Relaxed crystal structures

Ca2Tb2Se5 (P-3m1), relaxed in r2SCAN+rVV10:
{"group": "P-3m1", "cell": {"a": 4.153, "c": 16.42}, "sites": [["Se", "1a", 0, 0, 0], ["Ca", "2d", "1/3", "2/3", 0.1043], ["Se", "2d", "1/3", "2/3", 0.7918], ["Tb", "2c", 0, 0, 0.3217], ["Se", "2d", "1/3", "2/3", 0.4038]]}

Y2Se3 (C2/m), relaxed in r2SCAN+rVV10:
{"group": "C2/m", "cell": {"a": 7.085, "b": 12.387, "c": 16.187, "beta": 90.07}, "sites": [["Y", "8j", 0.3298, 0.3367, 0.1015], ["Y", "4i", -0.0024, 0, 0.3174], ["Y", "8j", -0.0037, 0.3325, 0.3182], ["Se", "2a", 0, 0, 0], ["Se", "4g", 0, 0.3222, 0], ["Se", "4i", 0.6697, 0, 0.2023], ["Se", "8j", 0.6596, 0.3273, 0.2027], ["Se", "4i", 0.3317, 0, 0.4014], ["Se", "8j", 0.3316, 0.3342, 0.4029]]}

Ca2Y2Se5 (R-3m), relaxed in r2SCAN+rVV10:
{"group": "R-3m", "cell": {"a": 4.156, "c": 49.225}, "sites": [["Se", "3a", 0, 0, 0], ["Ca", "6c", 0, 0, 0.2986], ["Se", "6c", 0, 0, 0.4028], ["Y", "6c", 0, 0, 0.1072], ["Se", "6c", 0, 0, 0.1991]]}
